Relaxed surfaces of Zr3O3N2 (P-1)

Miller indices refer to the conventional cell with roughly a = 5.4 Å, b = 8.2 Å, c = 5.7 Å, alpha = 100.1°, beta = 74.5°, gamma = 77.4°. A slab's termination, or an adsorbate's site, needn't be the most stable one. Unless it was free, the lattice is the bulk crystal's, which may come from another functional.

A (1-10) slab (12 N, 18 O and 18 Zr atoms), relaxed in r2SCAN:
48
Lattice="5.6711 0 0 0.032 10.7564 0 0 0 24.7454" pbc="T T F"
N 4.38 2.737 7.506
O 4.323 9.777 7.692
N 3.767 6.332 7.778
Zr 3.391 0.981 8.131
Zr 3.108 4.301 8.17
Zr 3.03 8.185 8.238
O 1.085 4.789 8.456
O 1.063 7.845 8.63
O 1.875 10.295 8.604
O 2.008 2.376 8.661
Zr 0.074 2.881 9.05
Zr 5.467 6.228 9.091
Zr 0.078 9.754 9.272
N 4.734 0.966 9.626
N 4.37 4.402 9.766
O 4.274 8.087 9.796
N 0.297 6.339 11.203
O 0.356 2.668 11.319
N 5.587 9.827 11.407
Zr 4.609 1.022 11.742
Zr 4.843 4.516 11.859
Zr 4.663 7.889 11.938
O 2.701 0.6 12.249
O 2.705 8.362 12.257
O 3.574 2.981 12.496
O 3.602 5.975 12.488
Zr 1.644 6.447 12.807
Zr 1.464 9.82 12.887
Zr 1.667 2.558 13.003
N 0.721 4.509 13.338
O 0.248 0.912 13.427
N 0.339 7.997 13.542
O 2.033 6.25 14.949
N 1.938 9.934 14.979
N 1.541 2.614 15.12
Zr 0.558 4.583 15.473
Zr 0.531 0.699 15.696
Zr 0.84 8.109 15.654
O 4.267 1.204 16.084
O 4.432 4.042 16.141
O 5.244 6.492 16.116
O 5.223 9.547 16.289
Zr 3.278 6.152 16.507
Zr 2.884 2.599 16.615
Zr 3.2 10.036 16.576
N 2.54 8.004 16.968
O 1.985 4.559 17.053
N 1.895 0.843 17.239

A (1-11) slab (12 N, 18 O and 18 Zr atoms), relaxed in r2SCAN:
48
Lattice="6.5964 0 0 0.7719 9.043 0 0 0 24.9615" pbc="T T F"
O 1.959 2.289 7.612
N 4.592 8.274 7.695
N 6.907 5.582 7.751
Zr 3.83 1.338 8.041
O 4.335 3.401 8.144
O 5.835 0.893 8.19
Zr 1.937 4.339 8.215
Zr 6.501 7.627 8.173
Zr 5.46 4.718 9.089
O 3.292 5.612 9.066
O 1.639 8.23 9.088
Zr 0.864 1.437 9.258
Zr 3.546 7.664 9.382
N 0.652 3.592 9.594
N 2.945 0.902 9.787
O 5.625 6.85 9.843
O 5.323 4.542 11.291
N 0.667 1.428 11.4
N 3.68 7.771 11.56
Zr 0.752 3.657 11.755
Zr 2.697 0.884 11.87
Zr 5.482 6.627 12
O 2.667 3.148 12.093
O 1.076 5.694 12.066
O 4.373 1.427 12.868
O 6.735 7.924 12.896
Zr 2.33 6.991 12.962
Zr 4.343 3.691 13.091
Zr 6.288 0.918 13.206
N 4.131 5.847 13.401
N 6.373 3.147 13.561
O 1.717 0.032 13.67
O 2.186 6.768 15.119
N 4.095 3.672 15.175
N 6.388 0.983 15.368
Zr 4.266 5.953 15.58
Zr 6.176 3.138 15.703
O 6.173 5.387 15.874
O 4.52 8.005 15.896
Zr 2.352 8.899 15.872
Zr 5.103 0.236 16.746
O 2.705 1.174 16.818
O 1.205 3.682 16.772
Zr 1.311 5.991 16.789
Zr 3.21 3.237 16.921
N 0.905 8.035 17.21
O 5.081 2.286 17.35
N 3.219 5.343 17.266

A (121) slab (16 N, 24 O and 24 Zr atoms), relaxed in r2SCAN:
64
Lattice="6.5964 0 0 -3.1916 11.6454 0 0 0 26.2327" pbc="T T F"
O 0.068 10.929 7.637
O -1.324 6.931 7.887
N 3.373 9.627 7.916
N 2.277 5.736 8.103
O 1.25 1.852 8.187
Zr 3.471 7.543 8.408
Zr -1.85 11.193 8.371
Zr 2.185 3.738 8.721
Zr 0.347 6.312 8.766
Zr 1.56 10.276 8.779
Zr 5.92 2.281 9.081
O 3.987 2.846 9.196
N 0.174 4.239 9.178
O 1.355 8.178 9.21
N 5.972 0.221 9.431
O -1.018 10.555 10.002
O 3.714 7.571 10.424
O 2.239 3.838 10.854
N 0.193 6.419 10.91
O 1.582 10.072 11.1
N -0.651 2.406 11.172
Zr 0.302 4.331 11.356
Zr 1.537 7.987 11.364
Zr 5.781 0.278 11.576
Zr 3.897 2.9 11.617
Zr -1.628 7.026 11.926
Zr -0.458 10.643 11.922
N 3.733 0.873 12.022
O 4.882 4.886 12.124
O -2.379 11.029 12.413
N -0.276 8.559 12.474
O 2.807 7.366 12.81
O 0.597 4.28 13.422
O 5.783 0.616 13.82
N 3.681 3.086 13.758
O -1.477 6.759 14.108
N -0.328 10.772 14.211
Zr 3.863 1.002 14.31
Zr 5.033 4.619 14.307
Zr -0.492 8.746 14.615
Zr -2.376 11.367 14.657
Zr 1.868 3.659 14.869
Zr 3.102 7.314 14.877
O 1.822 1.573 15.132
N 4.056 9.239 15.061
N 3.212 5.227 15.323
O 1.166 7.808 15.378
O -0.309 4.075 15.808
O 4.423 1.091 16.231
N -2.567 11.424 16.801
O 2.049 3.468 17.023
O -0.583 8.799 17.036
N 3.231 7.406 17.055
Zr -2.516 9.364 17.152
Zr 1.844 1.37 17.453
Zr 3.058 5.334 17.466
Zr 1.22 7.908 17.512
Zr -0.066 4.102 17.824
Zr 5.254 0.452 17.861
O 2.155 9.794 18.046
N 1.128 5.91 18.129
N 0.032 2.019 18.316
O 4.729 4.714 18.346
O 3.337 0.716 18.596

A (001) slab (8 N, 12 O and 12 Zr atoms), relaxed in r2SCAN:
32
Lattice="5.407 0 0 -1.7323 8.0455 0 0 0 24.7794" pbc="T T F"
O 1.456 7.412 7.534
O 0.941 1.959 7.697
Zr 2.12 0.586 8.679
Zr 2.539 6.226 8.763
Zr -0.204 2.989 8.942
O 1.179 4.566 9.329
N -1.222 7.403 9.313
N 3.587 1.88 9.722
N 3.855 4.621 9.726
N 1.552 7.179 10.241
O 0.873 2.03 10.381
Zr -0.127 5.907 10.631
Zr 4.823 0.43 10.833
Zr 2.458 3.451 10.764
O -1.102 7.005 12.008
O 0.76 4.675 12.062
O 2.915 3.37 12.718
O 4.777 1.041 12.772
Zr -1.148 7.616 13.947
Zr 1.216 4.595 14.015
Zr 3.802 2.139 14.148
O 2.802 6.016 14.398
N 2.123 0.867 14.539
N -0.181 3.425 15.053
N 0.088 6.165 15.058
N 4.897 0.643 15.466
O 2.496 3.479 15.45
Zr 3.878 5.056 15.837
Zr 1.135 1.82 16.016
Zr 1.555 7.459 16.1
O 2.734 6.087 17.082
O 2.218 0.634 17.246
